Relaxed structures: CdS0.375Te0.625/Cd0.9375Mg0.0625Te on Cd0.9375Mg0.0625Te(001)

Each layer is strained to the substrate's lattice, and an alloy is one quasirandom cell.

Bulk CdS0.375Te0.625, strained in its (001) plane (CdS0.375Te0.625), relaxed in r2SCAN+rVV10:
{"group": "Pm", "cell": {"a": 9.225, "b": 9.225, "c": 11.74, "beta": 90.0}, "sites": [["Cd", "1a", 0.2526, 0, 0.3139], ["Cd", "1a", 0.269, 0, 0.8203], ["Cd", "1a", 0.73, 0, 0.8275], ["Cd", "1a", 0.7493, 0, 0.3333], ["Cd", "1b", 0.2505, 0.5, 0.8046], ["Cd", "1b", 0.2671, 0.5, 0.3009], ["Cd", "1b", 0.7308, 0.5, 0.3191], ["Cd", "1b", 0.7485, 0.5, 0.8132], ["Cd", "2c", 0.0006, 0.2304, 0.548], ["Cd", "2c", 0.0214, 0.2484, 0.0837], ["Cd", "2c", 0.4806, 0.2317, 0.0696], ["Cd", "2c", 0.4985, 0.2488, 0.5332], ["S", "1a", 0.0062, 0, 0.4255], ["S", "1a", 0.4941, 0, 0.9475], ["S", "1a", 0.4945, 0, 0.428], ["S", "1b", 0.4925, 0.5, 0.4298], ["S", "2c", 0.2571, 0.2443, 0.2005], ["Te", "1a", 0.0049, 0, 0.9443], ["Te", "1b", 0.005, 0.5, 0.4287], ["Te", "1b", 0.0053, 0.5, 0.9469], ["Te", "1b", 0.4939, 0.5, 0.9485], ["Te", "2c", 0.2558, 0.2435, 0.6774], ["Te", "2c", 0.7437, 0.2439, 0.6794], ["Te", "2c", 0.7453, 0.2441, 0.1925]]}

Bulk Cd0.9375Mg0.0625Te, strained in its (001) plane (Cd0.9375Mg0.0625Te), relaxed in r2SCAN+rVV10:
{"group": "P-4m2", "cell": {"a": 9.225, "c": 13.046}, "sites": [["Cd", "1a", 0, 0, 0], ["Cd", "1b", 0.5, 0.5, 0], ["Cd", "1d", 0, 0, 0.5], ["Cd", "2g", 0, 0.5, 0.5005], ["Cd", "2g", 0, 0.5, 0.9999], ["Cd", "8l", 0.2501, 0.2507, 0.7495], ["Mg", "1c", 0.5, 0.5, 0.5], ["Te", "4j", 0, 0.2501, 0.375], ["Te", "4j", 0, 0.2501, 0.8746], ["Te", "4k", 0.25, 0.5, 0.1251], ["Te", "4k", 0.2528, 0.5, 0.6233]]}

A superlattice of the two layers (47 Cd, 1 Mg, 11 S and 37 Te atoms), relaxed in r2SCAN:
96
Lattice="9.2249 0 0 0 9.2249 0 0 0 37.2233" pbc="T T T"
Cd 0.205 0 0.834
Cd 4.414 0.05 0.761
Cd 0.205 4.612 0.834
Cd 4.414 4.562 0.761
Te 6.894 0.03 2.175
Te 6.894 4.582 2.175
S 2.339 0.028 2.292
S 2.339 4.583 2.292
Cd 2.428 6.918 3.537
Cd 2.326 2.306 3.632
Cd 6.765 6.918 3.716
Cd 6.909 2.306 3.816
S 0.049 2.306 4.966
S 4.566 2.306 4.983
S 4.551 6.918 5.016
Te 0.036 6.918 5.068
Cd 4.603 0.014 6.262
Cd 4.603 4.598 6.262
Cd 0.005 0.2 6.449
Cd 0.005 4.412 6.449
Te 2.364 0.061 7.978
Te 6.86 0.059 8.004
Te 2.364 4.551 7.978
Te 6.86 4.553 8.004
Cd 2.309 6.919 9.496
Cd 6.91 6.919 9.59
Cd 2.481 2.306 9.679
Cd 6.732 2.306 9.76
Te 0.044 2.306 11.157
S 4.56 2.306 11.184
Te 0.049 6.919 11.186
Te 4.562 6.919 11.195
Cd 4.447 0.17 12.639
Cd 4.447 4.443 12.639
Cd 0.197 0.015 12.811
Cd 0.197 4.598 12.811
Te 6.875 0.062 14.126
Te 6.874 4.55 14.125
S 2.382 0.056 14.186
S 2.382 4.556 14.186
Cd 2.497 6.919 15.383
Cd 2.336 2.306 15.563
Cd 6.698 6.919 15.613
Cd 6.913 2.306 15.815
S 0.077 2.306 16.907
Te 0.055 6.919 16.852
S 4.551 2.306 16.953
S 4.529 6.919 16.968
Cd 4.569 0.016 18.23
Cd 4.569 4.596 18.23
Cd 0.048 0.135 18.312
Cd 0.048 4.478 18.312
Te 6.898 0.025 19.864
Te 6.898 4.588 19.863
Te 2.332 0.027 19.962
Te 2.332 4.586 19.962
Cd 6.891 2.307 21.55
Cd 6.921 6.919 21.496
Cd 2.336 2.306 21.626
Cd 2.307 6.919 21.56
Te 9.205 2.307 23.204
Te 4.631 6.919 23.186
Te 9.208 6.919 23.182
Te 4.636 2.306 23.259
Cd 9.215 4.619 24.848
Cd 9.215 9.22 24.848
Cd 4.623 4.635 24.869
Cd 4.623 9.203 24.869
Te 2.301 4.618 26.501
Te 6.924 4.645 26.521
Te 2.301 9.22 26.501
Te 6.924 9.192 26.521
Cd 6.918 2.306 28.123
Mg 6.916 6.919 28.135
Cd 2.305 2.307 28.153
Cd 2.307 6.919 28.166
Te 4.626 2.306 29.793
Te 9.21 2.306 29.791
Te 4.654 6.919 29.769
Te 9.181 6.919 29.756
Cd 4.646 4.62 31.437
Cd 9.189 4.627 31.424
Cd 4.646 9.217 31.437
Cd 9.189 9.21 31.424
Te 2.299 4.628 33.019
Te 2.299 9.209 33.019
Te 6.924 4.624 33.138
Te 6.924 9.213 33.138
Cd 2.268 2.306 34.624
Cd 2.303 6.919 34.677
Cd 6.952 2.306 34.785
Cd 6.918 6.919 34.828
Te 4.543 2.306 36.299
Te 0.071 2.306 36.395
Te 0.067 6.919 36.405
Te 4.544 6.918 36.393
